Relaxed surfaces of K2Cu5Te5 (Cmcm)

Miller indices refer to the conventional cell with roughly a = 4.1 Å, b = 16.1 Å, c = 18.8 Å. A slab's termination, or an adsorbate's site, needn't be the most stable one. Unless it was free, the lattice is the bulk crystal's, which may come from another functional.

A (130) slab (40 Cu, 16 K and 40 Te atoms), relaxed in r2SCAN with the first 42 atoms held:
96
Lattice="10.1296 0 0 0 18.8056 0 0 0 28.3543" pbc="T T F"
Te 7.465 14.104 11.748
Cu 1.279 2.774 12.183
Cu 1.279 6.629 12.183
Te 8.046 9.832 12.193
Te 8.046 18.376 12.193
Te 1.407 12.531 12.281
Te 1.407 15.678 12.281
K 4.938 11.629 12.399
K 4.938 16.579 12.399
K 5.323 2.226 12.694
K 5.323 7.176 12.694
Te 8.854 3.128 12.813
Te 8.854 6.275 12.813
Te 2.215 0.429 12.9
Te 2.215 8.973 12.9
Cu 8.982 12.177 12.911
Cu 8.982 16.032 12.911
Te 2.797 4.701 13.346
Cu 9.877 0.832 13.597
Cu 9.877 8.571 13.597
Cu 0.342 4.701 14.053
Cu 7.419 14.104 14.301
Cu 8.014 10.235 14.757
Cu 8.014 17.974 14.757
Te 4.965 14.104 15.008
Cu 8.909 2.774 15.443
Cu 8.909 6.629 15.443
Te 5.546 9.832 15.454
Te 9.037 12.531 15.541
Te 9.037 15.678 15.541
Te 5.546 18.376 15.454
K 2.439 11.629 15.66
K 2.439 16.579 15.66
K 2.824 2.226 15.955
K 2.824 7.176 15.955
Te 6.355 3.128 16.073
Te 6.355 6.275 16.073
Te 9.845 0.429 16.161
Te 9.845 8.973 16.161
Cu 6.483 12.177 16.172
Cu 6.483 16.032 16.172
Te 0.297 4.701 16.607
Te 10.085 14.104 8.364
Cu 2.409 14.104 8.826
Te 0.446 9.799 8.856
Te 4.331 12.537 8.861
Te 4.331 15.671 8.861
Te 0.446 18.41 8.856
Cu 2.856 10.567 9.043
Cu 2.856 17.642 9.043
K 7.63 11.686 9.123
K 7.63 16.522 9.123
K 7.872 2.167 9.411
K 7.872 7.236 9.411
Te 4.78 0.419 9.544
Cu 3.776 2.717 9.55
Cu 3.776 6.685 9.55
Te 4.78 8.984 9.544
Te 1.206 3.136 9.556
Te 1.206 6.266 9.556
Cu 1.022 12.156 9.733
Cu 1.022 16.052 9.733
Te 5.338 4.701 9.817
Cu 2.251 0.879 10.346
Cu 2.251 8.524 10.346
Cu 2.862 4.701 10.8
Cu 9.91 14.104 10.973
Cu 0.4 10.185 11.435
Cu 0.4 18.023 11.435
Cu 7.361 0.782 16.919
Cu 7.361 8.62 16.919
Cu 7.981 4.701 17.382
Cu 4.899 14.104 17.555
Cu 5.511 10.281 18.008
Cu 5.511 17.927 18.008
Te 2.424 14.104 18.537
Cu 6.74 2.754 18.621
Cu 6.74 6.649 18.621
Te 2.982 9.821 18.81
Cu 3.986 12.12 18.805
Te 6.556 12.539 18.799
Te 6.556 15.669 18.799
Cu 3.986 16.088 18.805
Te 2.982 18.387 18.81
K 10.019 11.57 18.943
K 10.019 16.639 18.943
K 0.132 2.283 19.232
K 0.132 7.12 19.232
Cu 4.906 1.164 19.311
Cu 4.906 8.239 19.311
Te 7.316 0.396 19.499
Te 3.43 3.135 19.494
Cu 5.353 4.701 19.529
Te 3.43 6.268 19.494
Te 7.316 9.007 19.499
Te 7.806 4.701 19.99

A (023) slab (30 Cu, 12 K and 30 Te atoms), relaxed in r2SCAN:
72
Lattice="4.1084 0 0 2.0542 30.5831 0 0 0 31.8698" pbc="T T F"
Te 2.054 29.177 8.024
Cu 4.108 1.064 8.775
Te 2.054 2.51 9.051
K 4.108 26.426 9.075
Cu 4.108 30.26 9.107
Te 2.054 23.558 9.795
Te 4.108 19.59 9.945
Cu 4.108 22.124 9.916
Te 2.054 8.115 10.199
K 4.108 5.216 10.458
Cu 2.054 29.71 10.723
Cu 2.054 20.969 10.798
Cu 4.108 8.987 11.483
Cu 2.054 10.362 11.495
Te 2.054 0.681 11.569
Te 2.054 27.314 11.85
Te 4.108 11.716 12.019
K 2.054 14.612 12.26
Cu 4.108 28.773 12.407
Cu 4.108 20.107 12.45
K 4.108 24.098 12.739
Cu 2.054 7.727 12.823
Te 4.108 17.481 12.751
Te 2.054 4.993 13.299
Te 2.054 21.186 13.612
Cu 2.054 18.573 13.966
K 4.108 2.287 14.179
Cu 4.108 6.176 14.223
Te 4.108 8.74 14.188
Cu 2.054 28.359 14.259
Te 4.108 29.866 14.782
K 2.054 11.6 15.231
Te 2.054 25.908 15.181
Te 4.108 14.615 15.291
Cu 4.108 17.226 15.311
Cu 4.108 27.455 15.897
Cu 2.054 5.361 15.973
Cu 2.054 15.59 16.558
Te 2.054 18.201 16.579
K 4.108 21.215 16.638
Te 4.108 6.907 16.689
Te 2.054 2.949 17.088
Cu 4.108 4.456 17.611
Cu 2.054 26.64 17.647
Te 2.054 24.075 17.682
K 2.054 30.528 17.69
Cu 4.108 14.242 17.904
Te 4.108 11.629 18.258
Te 4.108 27.822 18.571
Cu 4.108 25.088 19.047
K 2.054 8.717 19.131
Te 2.054 15.334 19.119
Cu 2.054 12.708 19.419
Cu 2.054 4.042 19.462
K 4.108 18.203 19.61
Te 2.054 21.099 19.851
Te 4.108 5.502 20.02
Te 2.054 1.551 20.301
Cu 4.108 22.454 20.375
Cu 2.054 23.828 20.387
Cu 4.108 3.105 21.147
Cu 4.108 11.846 21.072
K 2.054 27.599 21.411
Te 4.108 24.7 21.67
Te 2.054 13.226 21.925
Cu 2.054 10.691 21.954
Te 4.108 9.257 22.075
Cu 2.054 2.556 22.763
K 2.054 6.39 22.794
Te 4.108 30.305 22.818
Cu 4.108 1.169 23.094
Te 4.108 3.638 23.845

A (023) slab (50 Cu, 20 K and 50 Te atoms), relaxed in r2SCAN:
120
Lattice="4.1084 0 0 2.0542 30.5831 0 0 0 41.7565" pbc="T T F"
Te 2.054 29.044 8.145
Cu 4.108 0.954 8.848
Te 2.054 2.407 9.048
K 4.108 26.331 9.237
Cu 4.108 30.166 9.188
Te 2.054 23.415 9.876
Te 2.054 8.091 10.057
Cu 4.108 22.021 10.166
K 4.108 5.174 10.334
Te 4.108 19.452 10.267
Cu 2.054 29.621 10.826
Cu 2.054 20.908 11.022
Cu 4.108 8.987 11.324
Cu 2.054 10.366 11.304
Te 2.054 0.583 11.642
Te 4.108 11.738 11.795
Te 2.054 27.246 12.003
K 2.054 14.655 12.066
Cu 4.108 28.715 12.553
Cu 2.054 7.712 12.678
Cu 4.108 20.194 12.724
Te 4.108 17.56 12.834
K 4.108 24.132 12.862
Te 2.054 4.986 13.169
Te 2.054 21.283 13.815
Te 4.108 8.751 14.023
K 4.108 2.27 14.147
Cu 4.108 6.194 14.057
Cu 2.054 18.645 14.109
Cu 2.054 28.293 14.422
Te 4.108 29.8 14.929
K 2.054 11.611 14.973
Te 4.108 14.631 15.051
Te 2.054 25.861 15.344
Cu 4.108 17.205 15.449
Cu 2.054 5.366 15.842
Cu 4.108 27.395 16.076
Cu 2.054 15.572 16.338
Te 4.108 6.903 16.53
Te 2.054 18.184 16.694
K 4.108 21.135 16.77
Te 2.054 2.998 16.975
Cu 4.108 4.472 17.573
Cu 4.108 14.146 17.642
Cu 2.054 26.531 17.833
Te 2.054 23.955 17.863
K 2.054 30.52 17.851
Te 4.108 11.459 17.954
Te 4.108 27.733 18.768
Cu 2.054 12.65 18.901
Te 2.054 15.232 18.93
K 2.054 8.66 18.955
Cu 4.108 25.041 19.143
Cu 2.054 4.078 19.365
Te 4.108 5.535 19.975
K 4.108 18.032 20.021
Te 2.054 20.968 20.032
Te 2.054 1.643 20.356
Cu 2.054 23.565 20.462
Cu 4.108 11.759 20.647
Cu 4.108 3.153 21.109
Cu 4.108 21.93 21.294
Te 2.054 13.269 21.401
Te 4.108 24.527 21.725
K 2.054 27.463 21.736
Te 4.108 9.377 21.781
Cu 2.054 10.834 22.392
Cu 2.054 20.454 22.614
K 2.054 6.251 22.802
Te 4.108 30.263 22.826
Cu 2.054 2.262 22.856
Te 2.054 17.762 22.988
Te 4.108 3.453 23.802
K 4.108 14.974 23.906
Cu 4.108 18.964 23.923
Te 4.108 21.54 23.893
Cu 4.108 0.766 24.115
Cu 4.108 10.439 24.184
Te 2.054 11.914 24.781
K 2.054 24.36 24.986
Te 4.108 27.311 25.063
Te 4.108 8.009 25.226
Cu 4.108 29.923 25.418
Cu 2.054 18.1 25.68
Cu 2.054 9.546 25.915
Cu 2.054 28.29 26.307
Te 4.108 19.633 26.413
Te 4.108 0.281 26.705
K 2.054 3.301 26.784
Te 2.054 15.695 26.827
Cu 4.108 17.202 27.334
K 4.108 12.642 27.609
Cu 4.108 26.85 27.647
Te 4.108 6.161 27.733
Cu 4.108 8.718 27.7
Te 4.108 24.212 27.942
Te 2.054 9.926 28.588
K 2.054 21.362 28.895
Te 2.054 27.935 28.923
Cu 2.054 25.301 29.032
Cu 2.054 7.2 29.078
Cu 2.054 16.78 29.204
K 2.054 0.256 29.69
Te 4.108 18.249 29.754
Te 4.108 3.174 29.962
Te 2.054 14.329 30.114
Cu 4.108 5.925 30.433
Cu 2.054 4.546 30.453
Cu 4.108 24.587 30.735
Cu 4.108 15.874 30.931
K 4.108 9.738 31.423
Te 2.054 26.043 31.49
Cu 2.054 23.474 31.591
Te 2.054 6.821 31.7
Te 4.108 22.08 31.881
K 2.054 19.164 32.52
Cu 2.054 15.329 32.569
Te 2.054 12.505 32.709
Cu 4.108 13.958 32.908
Te 4.108 16.451 33.612

A (021) slab (20 Cu, 8 K and 20 Te atoms), relaxed in r2SCAN:
48
Lattice="4.1084 0 0 2.0542 20.4519 0 0 0 29.5453" pbc="T T F"
Te 4.108 1.544 7.768
K 4.108 13.053 8.491
Cu 4.108 3.861 8.882
Te 2.054 19.153 8.939
Cu 2.054 2.477 9.123
Te 2.054 5.236 9.214
Te 2.054 15.557 9.401
K 4.108 8.118 10.116
Cu 4.108 0.937 10.281
Te 2.054 11.103 10.397
Cu 4.108 19.446 10.592
Cu 4.108 15.687 10.98
Cu 2.054 17.6 11.06
Cu 2.054 13.801 11.381
Te 2.054 1.439 11.737
Cu 4.108 11.741 11.801
K 4.108 4.395 12.223
Te 4.108 17.737 12.626
Te 2.054 7.506 12.868
Cu 2.054 10.132 12.979
Te 4.108 14.02 13.018
Cu 4.108 8.534 14.067
K 2.054 20.277 14.196
Te 4.108 11.15 14.298
Te 2.054 4.65 15.247
K 2.054 15.976 15.349
Cu 2.054 7.266 15.479
Te 2.054 1.781 16.527
Cu 4.108 5.668 16.566
Te 4.108 8.294 16.677
Te 4.108 18.515 16.919
K 2.054 11.405 17.322
Cu 2.054 4.059 17.745
Te 4.108 14.362 17.808
Cu 4.108 2 18.165
Cu 2.054 18.652 18.486
Cu 2.054 0.113 18.565
Cu 4.108 16.807 18.953
Te 4.108 4.697 19.148
Cu 2.054 14.864 19.264
K 2.054 7.682 19.429
Te 4.108 0.243 20.145
Te 4.108 10.565 20.331
Cu 4.108 13.324 20.422
Te 2.054 17.1 20.607
Cu 2.054 11.94 20.664
K 2.054 2.748 21.054
Te 2.054 14.257 21.777

A (131) slab (40 Cu, 16 K and 40 Te atoms), relaxed in r2SCAN with the first 36 atoms held:
96
Lattice="10.1296 0 0 2.4995 19.0861 0 0 0 28.1809" pbc="T T F"
Cu 9.919 13.04 11.803
Cu 12.377 18.612 12.055
Te 8.854 5.023 12.212
K 5.323 5.932 12.249
Te 8.046 8.634 12.209
Te 2.797 3.382 12.468
Te 7.465 12.919 12.5
K 4.938 10.369 12.719
Te 2.215 7.667 12.759
Te 11.537 11.278 12.756
Cu 10.513 16.775 12.913
Cu 10.472 3.261 13.165
Cu 8.982 10.821 13.317
Te 11.537 14.379 13.294
Cu 9.877 7.152 13.377
K 4.938 15.247 13.565
Te 8.046 17.052 13.669
Cu 8.982 14.62 13.975
Cu 8.909 1.124 14.205
Te 12.345 17.778 14.512
K 2.824 0.497 14.616
Cu 8.014 8.592 14.804
Te 6.355 1.365 14.887
Cu 8.909 4.922 14.864
Cu 7.419 12.483 15.016
Cu 9.877 18.055 15.267
Te 6.355 4.466 15.425
Te 5.546 8.077 15.422
K 2.824 5.375 15.462
Te 10.427 2.825 15.681
Te 4.965 12.362 15.713
K 2.439 9.812 15.932
Te 9.845 7.11 15.972
Te 9.037 10.721 15.969
Cu 8.014 16.218 16.126
Cu 7.972 2.704 16.378
Te 7.285 18.794 7.978
K 7.816 1.396 8.11
Cu 3.989 2.059 8.345
Te 1.319 2.277 8.542
Te 4.414 11.92 8.802
Te 5.382 4.076 8.941
Te 10.594 9.134 8.887
Te 1.227 5.566 9.022
K 7.902 6.571 9.04
Cu 3.76 6.007 9.063
Te 10.013 13.478 9.214
Cu 2.725 0.231 9.29
Cu 2.831 10.06 9.256
Te 4.723 8.307 9.42
Cu 2.345 13.08 9.404
K 7.598 10.935 9.532
Cu 2.909 3.773 9.891
K 7.494 15.911 10.034
Cu 2.248 7.704 10.143
Te 4.124 14.716 10.119
Cu 10.939 11.271 10.246
Cu 2.934 16.908 10.305
Te 10.629 17.536 10.389
Cu 11.456 15.046 10.741
Cu 1.308 1.579 11.044
K 5.402 1.095 11.353
Cu 10.521 9.076 11.524
Te 4.745 18.213 11.473
Cu 1.282 5.462 11.647
Te 8.896 1.876 11.659
Cu 6.479 10.282 16.534
Te 8.996 13.868 16.522
Cu 7.37 6.668 16.656
Te 5.516 16.617 16.708
K 2.359 14.649 16.828
Cu 6.454 14.165 17.137
Cu 6.436 0.697 17.44
Te 9.762 17.295 17.792
Cu 6.952 4.473 17.935
Cu 7.327 17.922 17.876
Cu 5.513 8.04 18.038
Te 3.637 1.028 18.062
K 2.768 18.919 18.147
Cu 4.852 11.971 18.29
K 10.294 4.809 18.649
Cu 5.417 2.664 18.776
Te 3.039 7.437 18.761
Cu 4.93 5.684 18.925
Cu 5.037 15.513 18.89
Te 7.878 2.266 18.967
K 9.99 9.172 19.141
Cu 4.002 9.737 19.118
Te 6.535 10.178 19.159
Te 2.38 11.668 19.24
Te 7.297 6.61 19.294
Te 3.348 3.823 19.379
Te 6.443 13.467 19.639
Cu 3.773 13.684 19.835
K 10.076 14.348 20.071
Te 2.976 16.036 20.203

A (012) slab (30 Cu, 12 K and 30 Te atoms), relaxed in r2SCAN with the first 28 atoms held:
72
Lattice="4.1084 0 0 0 37.2523 0 0 0 29.2141" pbc="T T F"
Te 0 10.214 12.363
Cu 0 17.502 12.569
Cu 0 28.522 12.587
Te 0 35.81 12.793
Cu 2.054 0.156 13.317
Te 2.054 6.414 13.267
Te 0 14.879 13.268
Cu 0 7.942 13.694
Te 2.054 18.743 13.704
Cu 2.054 16.189 14.034
Te 2.054 24.607 14.008
Cu 2.054 27.236 14.084
K 0 21.679 14.377
K 0 3.472 14.622
K 2.054 12.24 14.592
K 2.054 31.285 14.837
Cu 0 25.729 15.13
Te 0 28.357 15.206
Cu 0 36.776 15.18
Cu 2.054 7.77 15.52
Te 0 34.222 15.51
Te 2.054 0.833 15.947
Te 0 9.298 15.948
Cu 0 15.556 15.897
Te 2.054 17.154 16.421
Cu 2.054 24.442 16.628
Cu 2.054 35.462 16.645
Te 2.054 5.498 16.851
Te 2.054 3.027 7.66
Cu 0 1.728 8.255
Te 0 11.854 8.926
Cu 2.054 10.433 9.103
Te 0 36.594 9.233
Te 2.054 7.837 9.35
Cu 2.054 1.001 9.472
Cu 0 9.308 9.899
Te 0 17.554 9.903
K 0 4.863 10.016
K 2.054 14.533 10.331
K 2.054 33.855 10.587
Cu 0 20.006 10.733
Cu 2.054 18.644 11.011
Te 2.054 21.424 11.068
K 0 24.397 11.097
Cu 0 0.833 11.326
Te 2.054 27.387 11.395
Cu 2.054 29.862 11.69
Cu 2.054 8.659 11.84
Te 2.054 2.302 11.882
Te 0 31.276 11.897
Te 0 13.41 17.332
Te 2.054 21.688 17.317
Cu 0 7.053 17.374
Cu 0 23.102 17.524
Te 0 25.577 17.819
Cu 2.054 14.879 17.888
K 2.054 28.567 18.117
Te 0 31.54 18.147
Cu 0 34.32 18.203
Cu 2.054 32.958 18.481
K 0 19.11 18.627
K 0 1.179 18.883
K 2.054 10.849 19.198
Cu 2.054 6.404 19.316
Te 2.054 35.41 19.311
Cu 0 14.711 19.742
Te 0 7.875 19.864
Te 2.054 16.37 19.982
Cu 0 5.279 20.111
Te 2.054 3.858 20.289
Cu 2.054 13.984 20.959
Te 0 12.685 21.554

A (110) slab (30 Cu, 12 K and 30 Te atoms), relaxed in r2SCAN:
72
Lattice="8.2976 0 0 0 18.8056 0 0 0 26.8252" pbc="T T F"
Te 1.116 14.104 7.571
Te 2.359 3.15 7.668
Te 2.359 6.253 7.668
Te 1.538 9.85 7.867
Te 1.538 18.359 7.867
Cu 2.195 12.12 8.684
Cu 2.195 16.089 8.684
Cu 3.046 1.223 9.064
Cu 3.046 8.18 9.064
K 7.101 11.781 9.15
K 7.101 16.427 9.15
K 7.667 2.122 9.227
Cu 3.563 4.701 9.222
K 7.667 7.28 9.227
Cu 1.674 14.104 10.157
Cu 2.407 10.255 10.349
Cu 2.407 17.953 10.349
Te 3.727 12.54 10.708
Te 3.727 15.669 10.708
Te 4.759 0.398 10.774
Te 5.517 4.701 10.843
Te 4.759 9.005 10.774
Cu 3.744 2.775 10.9
Cu 3.744 6.627 10.9
Te 8.001 14.104 11.777
Te 0.459 9.808 11.987
Te 0.459 18.401 11.987
Te 1.537 3.143 12.201
Te 1.537 6.26 12.201
Cu 1.57 12.177 12.231
Cu 1.57 16.032 12.231
Cu 2.764 0.777 12.466
Cu 2.764 8.626 12.466
Cu 3.588 4.701 12.672
K 6.51 2.222 13.417
K 6.51 7.181 13.417
K 6.017 11.625 13.408
K 6.017 16.583 13.408
Cu 0.641 14.104 14.153
Cu 1.465 10.18 14.36
Cu 1.465 18.029 14.36
Cu 2.66 2.774 14.594
Cu 2.66 6.629 14.594
Te 2.692 12.545 14.624
Te 2.692 15.663 14.624
Te 3.77 0.405 14.838
Te 3.77 8.998 14.838
Te 4.526 4.701 15.048
Cu 0.485 12.178 15.925
Cu 0.485 16.03 15.925
Te 7.01 14.104 15.982
Te 0.502 3.137 16.117
Te 0.502 6.266 16.117
Te 7.768 9.801 16.051
Te 7.768 18.408 16.051
Cu 1.822 0.853 16.476
Cu 1.822 8.55 16.476
Cu 2.555 4.701 16.668
K 4.86 11.525 17.598
Cu 0.666 14.104 17.603
K 4.86 16.683 17.598
K 5.426 2.378 17.675
K 5.426 7.025 17.675
Cu 1.183 10.625 17.761
Cu 1.183 17.583 17.761
Cu 2.035 2.717 18.141
Cu 2.035 6.686 18.141
Te 2.691 0.447 18.958
Te 2.691 8.956 18.958
Te 1.87 12.553 19.157
Te 1.87 15.656 19.157
Te 3.113 4.701 19.254

A (012) slab (30 Cu, 12 K and 30 Te atoms), relaxed in r2SCAN with the first 28 atoms held:
72
Lattice="4.1084 0 0 0 37.2523 0 0 0 27.7525" pbc="T T F"
Te 2.054 3.274 11.632
Cu 2.054 10.563 11.838
Cu 2.054 21.583 11.856
Te 2.054 28.871 12.062
Te 2.054 7.939 12.537
Te 0 36.727 12.536
Cu 0 30.468 12.587
Cu 2.054 1.002 12.963
Te 0 11.803 12.974
Cu 0 9.249 13.303
Te 0 17.667 13.277
Cu 0 20.296 13.353
K 2.054 14.739 13.647
K 0 5.301 13.861
K 2.054 33.784 13.891
K 0 24.346 14.106
Cu 2.054 18.789 14.399
Cu 2.054 29.836 14.45
Te 2.054 21.418 14.475
Cu 0 0.83 14.789
Te 2.054 27.282 14.779
Te 2.054 2.358 15.217
Cu 2.054 8.617 15.166
Te 0 31.146 15.216
Te 0 10.214 15.69
Cu 0 17.502 15.897
Cu 0 28.522 15.914
Te 0 35.81 16.121
Te 2.054 4.935 8.112
Te 0 21.677 8.106
Cu 0 3.533 8.357
Te 2.054 29.614 8.441
Te 0 0.93 8.572
Cu 2.054 2.405 9.147
Te 2.054 10.572 9.156
Cu 2.054 22.637 9.218
Cu 0 30.622 9.477
K 0 7.547 9.611
K 0 26.948 9.781
K 2.054 35.565 9.845
Cu 2.054 12.998 10.043
Cu 0 11.629 10.281
K 2.054 17.248 10.268
Te 0 14.42 10.363
Cu 0 22.872 10.581
Te 0 20.2 10.703
Cu 2.054 31.201 10.664
Cu 0 1.727 11.085
Te 0 32.709 11.072
Te 2.054 24.277 11.243
Te 0 14.808 16.51
Cu 2.054 0.105 16.668
Te 2.054 6.376 16.681
Te 2.054 18.884 17.049
Cu 0 7.884 17.089
Cu 2.054 16.213 17.172
Te 2.054 24.665 17.389
K 0 21.837 17.485
Cu 2.054 27.456 17.471
Cu 0 26.087 17.71
K 0 3.52 17.908
K 2.054 12.137 17.972
K 2.054 31.538 18.141
Cu 2.054 8.463 18.276
Cu 0 16.447 18.535
Te 0 28.513 18.597
Cu 0 36.68 18.606
Te 2.054 0.903 19.18
Te 0 9.471 19.312
Cu 2.054 35.552 19.395
Te 2.054 17.407 19.647
Te 0 34.15 19.64

A (001) slab (20 Cu, 8 K and 20 Te atoms), relaxed in r2SCAN:
48
Lattice="4.1084 0 0 0 16.0786 0 0 0 34.3656" pbc="T T F"
Te 2.054 1.154 8.309
Cu 0 2.522 8.684
Te 2.054 11.804 8.665
Te 0 5.074 8.985
Cu 2.054 3.581 9.609
K 0 14.686 9.686
Cu 0 11.264 9.964
K 2.054 7.81 10.227
Cu 0 4.034 11.407
Cu 2.054 11.623 11.385
Te 2.054 2.5 12.033
Te 0 10.119 12.207
Te 2.054 14.006 12.72
Te 0 6.217 12.968
Cu 0 12.517 13.196
Cu 2.054 4.71 13.308
K 0 0.328 14.441
K 2.054 8.41 14.877
Cu 2.054 12.925 15.12
Cu 0 4.987 15.302
Te 2.054 3.301 15.475
Te 0 11.325 15.549
Te 2.054 14.823 17.043
Cu 2.054 5.256 17.17
Cu 0 13.295 17.195
Te 0 6.783 17.322
Te 2.054 3.285 18.816
Te 0 11.341 18.89
Cu 2.054 13.026 19.063
Cu 0 4.885 19.246
K 0 0.37 19.488
K 2.054 8.367 19.925
Cu 0 12.749 21.057
Cu 2.054 4.478 21.17
Te 2.054 14.256 21.398
Te 0 5.966 21.646
Te 2.054 2.08 22.159
Te 0 10.539 22.333
Cu 0 3.583 22.981
Cu 2.054 12.074 22.958
K 0 15.849 24.139
Cu 2.054 3.225 24.401
K 2.054 6.647 24.68
Cu 0 11.62 24.757
Te 2.054 13.113 25.381
Te 0 3.765 25.701
Cu 2.054 10.562 25.682
Te 0 9.194 26.056

A (150) slab (50 Cu, 20 K and 50 Te atoms), relaxed in r2SCAN with the first 44 atoms held:
120
Lattice="13.0432 0 0 0 18.8056 0 0 0 28.7441" pbc="T T F"
Te 12.842 12.531 11.918
Te 12.842 15.678 11.918
Te 0.426 0.429 12.72
Te 0.426 8.973 12.72
Cu 10.906 0.832 12.777
Cu 10.906 8.571 12.777
Cu 8.35 14.104 12.845
K 3.188 11.629 12.915
Te 5.797 14.104 12.916
K 3.188 16.579 12.915
K 3.487 2.226 13.297
Te 0.878 4.701 13.296
K 3.487 7.176 13.297
Cu 11.368 4.701 13.367
Cu 8.812 10.235 13.435
Cu 8.812 17.974 13.435
Te 6.249 9.832 13.492
Te 6.249 18.376 13.492
Cu 9.507 2.774 14.323
Te 6.876 3.128 14.294
Te 6.876 6.275 14.294
Cu 9.507 6.629 14.323
Cu 6.976 12.177 14.422
Te 9.607 12.531 14.45
Te 9.607 15.678 14.45
Cu 6.976 16.032 14.422
Te 10.234 0.429 15.252
Cu 7.671 0.832 15.31
Cu 7.671 8.571 15.31
Te 10.234 8.973 15.252
K 12.996 11.629 15.447
Te 2.562 14.104 15.448
Cu 5.115 14.104 15.377
K 12.996 16.579 15.447
K 0.252 2.226 15.829
Te 10.686 4.701 15.829
K 0.252 7.176 15.829
Cu 8.133 4.701 15.9
Te 3.013 9.832 16.025
Cu 5.577 10.235 15.967
Cu 5.577 17.974 15.967
Te 3.013 18.376 16.025
Te 3.641 3.128 16.827
Te 3.641 6.275 16.827
Te 12.514 14.104 7.74
K 10.075 11.652 8.053
K 10.075 16.557 8.053
Te 12.858 9.786 8.359
Te 12.858 18.422 8.359
Cu 1.715 14.104 8.838
Cu 2.091 10.531 9.137
Cu 2.091 17.678 9.137
Te 0.252 3.132 9.235
Te 0.252 6.271 9.235
Te 3.547 12.512 9.322
Te 3.547 15.697 9.322
Cu 0.164 12.143 9.362
Cu 0.164 16.065 9.362
Cu 2.758 2.738 9.871
Cu 2.758 6.665 9.871
Te 3.811 0.463 10.09
Te 3.811 8.94 10.09
Cu 11.673 14.104 10.203
Cu 1.133 0.898 10.266
Cu 1.133 8.504 10.266
Te 9.077 14.104 10.368
Te 4.222 4.701 10.551
K 6.553 11.66 10.583
K 6.553 16.548 10.583
K 6.779 2.212 10.766
Cu 1.558 4.701 10.834
K 6.779 7.191 10.766
Cu 12.104 10.18 10.821
Cu 12.104 18.028 10.821
Te 9.483 9.814 10.956
Te 9.483 18.395 10.956
Cu 12.755 2.781 11.771
Te 10.119 3.126 11.768
Te 10.119 6.277 11.768
Cu 12.755 6.622 11.771
Cu 10.237 12.146 11.898
Cu 10.237 16.062 11.898
Cu 6.246 2.743 16.846
Cu 6.246 6.66 16.846
Cu 3.728 12.184 16.973
Te 6.364 12.528 16.976
Te 6.364 15.68 16.976
Cu 3.728 16.025 16.973
Te 7 0.411 17.789
Te 7 8.992 17.789
Cu 4.379 0.777 17.923
Cu 4.379 8.625 17.923
Cu 1.882 14.104 17.911
K 9.704 11.615 17.978
K 9.704 16.594 17.978
K 9.93 2.257 18.161
K 9.93 7.145 18.161
Te 12.261 14.104 18.193
Te 7.406 4.701 18.376
Cu 4.81 4.701 18.541
Cu 2.306 10.301 18.478
Cu 2.306 17.907 18.478
Te 12.672 9.865 18.654
Te 12.672 18.343 18.654
Cu 0.682 12.14 18.873
Cu 0.682 16.068 18.873
Cu 3.275 2.74 19.382
Te 12.935 3.109 19.422
Te 12.935 6.294 19.422
Cu 3.275 6.662 19.382
Te 3.188 12.534 19.509
Te 3.188 15.674 19.509
Cu 1.349 1.128 19.607
Cu 1.349 8.275 19.607
Cu 1.724 4.701 19.906
Te 3.625 0.383 20.385
Te 3.625 9.02 20.385
K 6.408 2.249 20.691
K 6.408 7.154 20.691
Te 3.969 4.701 21.004

A (011) slab (20 Cu, 8 K and 20 Te atoms), relaxed in r2SCAN with the first 15 atoms held:
48
Lattice="4.1084 0 0 0 24.7421 0 0 0 28.7392" pbc="T T F"
Cu 0 13.442 12.222
Cu 0 1.573 12.809
Cu 2.054 24.548 13.303
Cu 2.054 12.68 13.89
Te 0 20.134 14.094
Te 2.054 2.265 14.237
Cu 0 22.842 14.295
Te 2.054 10.097 14.403
K 2.054 17.208 14.48
K 0 5.152 14.849
Te 0 13.983 14.795
Cu 2.054 21.12 15.248
Cu 0 11.434 15.422
Te 2.054 23.641 15.775
Te 2.054 7.705 16.448
Te 2.054 14.573 7.982
Te 0 4.717 8.273
K 0 11.674 8.488
Cu 0 7.269 8.641
Te 2.054 8.69 8.587
Cu 2.054 16.897 9.13
Cu 0 15.47 9.221
Cu 2.054 6.018 9.267
Te 0 18.283 9.635
Te 0 2.368 10.293
Cu 2.054 14.64 10.72
Cu 0 4.915 10.848
Te 2.054 12.068 11.388
K 2.054 20.928 11.359
Cu 2.054 3.186 11.749
K 0 8.823 11.653
Te 0 16.015 11.806
Te 0 23.85 11.875
Te 2.054 5.865 12.061
Cu 2.054 10.324 16.941
Cu 0 19.972 16.88
K 0 1.414 17.122
Cu 2.054 18.722 17.546
K 2.054 14.312 17.636
Te 0 17.308 17.581
Te 2.054 4.068 17.919
Te 2.054 21.269 17.861
Cu 0 7.745 17.974
Te 0 11.409 18.089
Cu 0 5.191 18.785
Cu 2.054 6.542 19.053
K 2.054 9.854 20.313
Te 0 7.133 20.527
